Relaxed structures from a DFT study of Ta on Cu's site in Cu (Fm-3m)

They can include metastable forms and reference structures, such as a clean host or a free molecule. Learned potentials proposed many of the starting structures, and made any amorphous part.

A periodic cell (Cu107Ta), relaxed in PBEsol:
108
Lattice="0 0 10.6901 10.6901 0 0 0 10.6901 0" pbc="T T T"
Cu 1.779 0.004 1.78
Cu 5.302 0.003 1.82
Cu 8.948 0.003 1.82
Cu 0.011 1.797 1.79
Cu 3.548 1.797 1.79
Cu 7.125 1.826 1.819
Cu 1.779 3.574 1.785
Cu 5.331 3.581 1.789
Cu 8.918 3.581 1.79
Cu 0.005 5.349 1.785
Cu 3.553 5.349 1.785
Cu 7.124 5.348 1.78
Cu 1.779 7.123 1.785
Cu 5.331 7.117 1.79
Cu 8.918 7.116 1.79
Cu 0.012 8.9 1.79
Cu 3.547 8.9 1.79
Cu 7.125 8.87 1.82
Cu 0.017 0.003 3.579
Cu 3.542 0.004 3.579
Cu 7.125 0.003 3.569
Cu 1.779 1.792 3.567
Cu 5.331 1.797 3.573
Cu 8.918 1.797 3.574
Cu 0.004 3.573 3.566
Cu 3.555 3.573 3.566
Cu 7.125 3.586 3.579
Cu 1.78 5.348 3.566
Cu 5.336 5.348 3.567
Cu 8.913 5.348 3.567
Cu 0.004 7.124 3.566
Cu 3.555 7.124 3.566
Cu 7.124 7.111 3.579
Cu 1.78 8.905 3.567
Cu 5.331 8.9 3.574
Cu 8.918 8.9 3.574
Cu 1.779 0.003 5.341
Cu 5.34 0.004 5.342
Cu 8.909 0.003 5.342
Cu 0.005 1.792 5.341
Cu 3.553 1.792 5.341
Cu 7.125 1.788 5.342
Cu 1.779 3.573 5.341
Cu 5.336 3.574 5.341
Cu 8.913 3.574 5.341
Cu 0.004 5.348 5.341
Cu 3.555 5.348 5.341
Cu 7.125 5.348 5.341
Cu 1.779 7.124 5.341
Cu 5.336 7.122 5.342
Cu 8.913 7.122 5.342
Cu 0.006 8.905 5.341
Cu 3.553 8.905 5.342
Cu 7.125 8.909 5.341
Cu 0.017 0.003 7.104
Cu 3.542 0.004 7.104
Cu 7.124 0.003 7.113
Cu 1.78 1.792 7.115
Cu 5.331 1.797 7.109
Cu 8.918 1.797 7.109
Cu 0.004 3.573 7.117
Cu 3.555 3.573 7.117
Cu 7.124 3.586 7.104
Cu 1.779 5.348 7.117
Cu 5.336 5.348 7.115
Cu 8.913 5.348 7.115
Cu 0.004 7.124 7.117
Cu 3.555 7.124 7.117
Cu 7.125 7.111 7.104
Cu 1.779 8.905 7.116
Cu 5.331 8.9 7.109
Cu 8.918 8.9 7.109
Cu 1.779 0.003 8.902
Cu 5.301 0.003 8.863
Cu 8.948 0.003 8.863
Cu 0.012 1.797 8.893
Cu 3.547 1.797 8.893
Cu 7.124 1.826 8.863
Cu 1.78 3.574 8.898
Cu 5.331 3.581 8.893
Cu 8.918 3.581 8.893
Cu 0.006 5.348 8.898
Cu 3.553 5.348 8.898
Cu 7.124 5.349 8.902
Cu 1.779 7.122 8.898
Cu 5.331 7.116 8.893
Cu 8.918 7.116 8.893
Cu 0.012 8.9 8.893
Cu 3.546 8.9 8.893
Cu 7.125 8.869 8.863
Cu 0.007 0.003 10.686
Cu 3.552 0.003 10.686
Ta 7.125 0.003 10.686
Cu 1.779 1.787 10.687
Cu 5.302 1.826 10.686
Cu 8.948 1.827 10.686
Cu 0.017 3.586 10.687
Cu 3.542 3.586 10.687
Cu 7.125 3.576 10.686
Cu 1.78 5.348 10.687
Cu 5.34 5.349 10.687
Cu 8.909 5.349 10.687
Cu 0.017 7.111 10.687
Cu 3.542 7.111 10.687
Cu 7.124 7.122 10.686
Cu 1.779 8.909 10.687
Cu 5.301 8.87 10.686
Cu 8.948 8.869 10.686
